Relaxed surfaces of YIrC4N4 (I4/m)

Miller indices refer to the conventional cell with roughly a = 7.4 Å, c = 6.0 Å. A slab's termination, or an adsorbate's site, needn't be the most stable one. Unless it was free, the lattice is the bulk crystal's, which may come from another functional.

A (001) slab (16 C, 4 Ir, 16 N and 4 Y atoms), relaxed in r2SCAN with the first 20 atoms held:
40
Lattice="7.5059 0 0 0 7.5059 0 0 0 24.3892" pbc="T T F"
Y 0 0 10.68
N 2.038 1.119 10.68
N 6.387 2.038 10.68
C 2.702 2.076 10.68
C 5.43 2.702 10.68
Ir 3.753 3.753 10.68
C 2.076 4.804 10.68
C 4.804 5.43 10.68
N 1.119 5.468 10.68
N 5.468 6.387 10.68
Ir 0 0 13.709
C 5.829 1.051 13.709
C 1.051 1.677 13.709
N 4.872 1.715 13.709
N 1.715 2.634 13.709
Y 3.753 3.753 13.709
N 5.791 4.872 13.709
N 2.634 5.791 13.709
C 6.455 5.829 13.709
C 1.677 6.455 13.709
N 5.036 1.903 7.456
N 1.903 2.47 7.456
N 5.603 5.036 7.456
N 2.47 5.603 7.456
C 5.938 1.182 7.625
C 1.182 1.568 7.625
C 6.324 5.938 7.625
C 1.568 6.324 7.625
Ir 0 0 7.747
Y 3.753 3.753 7.895
Y 0 0 16.494
Ir 3.753 3.753 16.643
C 2.571 2.185 16.764
C 5.321 2.571 16.764
C 2.185 4.935 16.764
C 4.935 5.321 16.764
N 1.85 1.283 16.934
N 6.223 1.85 16.934
N 1.283 5.656 16.934
N 5.656 6.223 16.934

A (111) slab (24 C, 6 Ir, 24 N and 6 Y atoms), relaxed in r2SCAN with the first 36 atoms held:
60
Lattice="9.6465 0 0 -3.8062 8.8639 0 0 0 29.9084" pbc="T T F"
N 3.238 1.55 11.471
C 2.721 0.517 11.627
Y 4.823 3.178 11.96
Ir -1.903 7.61 11.96
N 8.776 1.352 12.277
C 6.926 5.839 12.293
N 6.409 4.806 12.449
C 1.615 4.761 12.505
C -0.598 7.28 13.411
N 4.255 7.236 13.467
N 5.694 1.826 13.639
C 3.738 6.203 13.623
Y 0 0 13.956
Ir 2.92 4.432 13.956
C 2.103 2.661 14.289
N 0.146 7.037 14.273
N 1.585 1.628 14.445
C 6.439 1.583 14.501
C 4.225 4.102 15.407
N -0.568 4.058 15.464
C -1.085 3.025 15.619
N -2.936 7.512 15.635
Ir 7.743 1.254 15.952
Y 1.017 5.686 15.952
N 4.97 3.859 16.27
C 3.12 8.347 16.285
N 2.602 7.314 16.441
C -2.191 7.269 16.498
C 9.048 0.924 17.403
N 4.255 0.88 17.46
N 1.888 4.334 17.631
C -0.068 8.711 17.616
Y 5.84 2.508 17.949
Ir -0.886 6.94 17.949
C -1.704 5.169 18.282
N 7.426 4.136 18.437
N -2.175 7.361 8.953
C 5.173 3.058 9.407
N -1.055 4.406 9.38
N 4.307 3.82 9.644
C 7.867 3.537 9.677
N 1.386 8.092 9.863
C 5.732 0.26 10.016
Ir 6.721 1.976 10.038
Y -0.164 6.393 10.042
C -2.508 7.607 10.052
C 8.057 1.438 11.354
N 0.93 5.112 11.627
N 0.087 0.574 18.281
C 2.607 4.248 18.554
Ir 3.943 3.709 19.87
C 4.931 5.426 19.893
C -0.281 6.943 19.856
Y -2.626 8.157 19.867
N 5.472 6.458 20.045
C 2.796 2.149 20.232
N 6.356 1.866 20.264
N 2.072 1.28 20.528
C 5.49 2.628 20.501
N -0.614 7.189 20.956
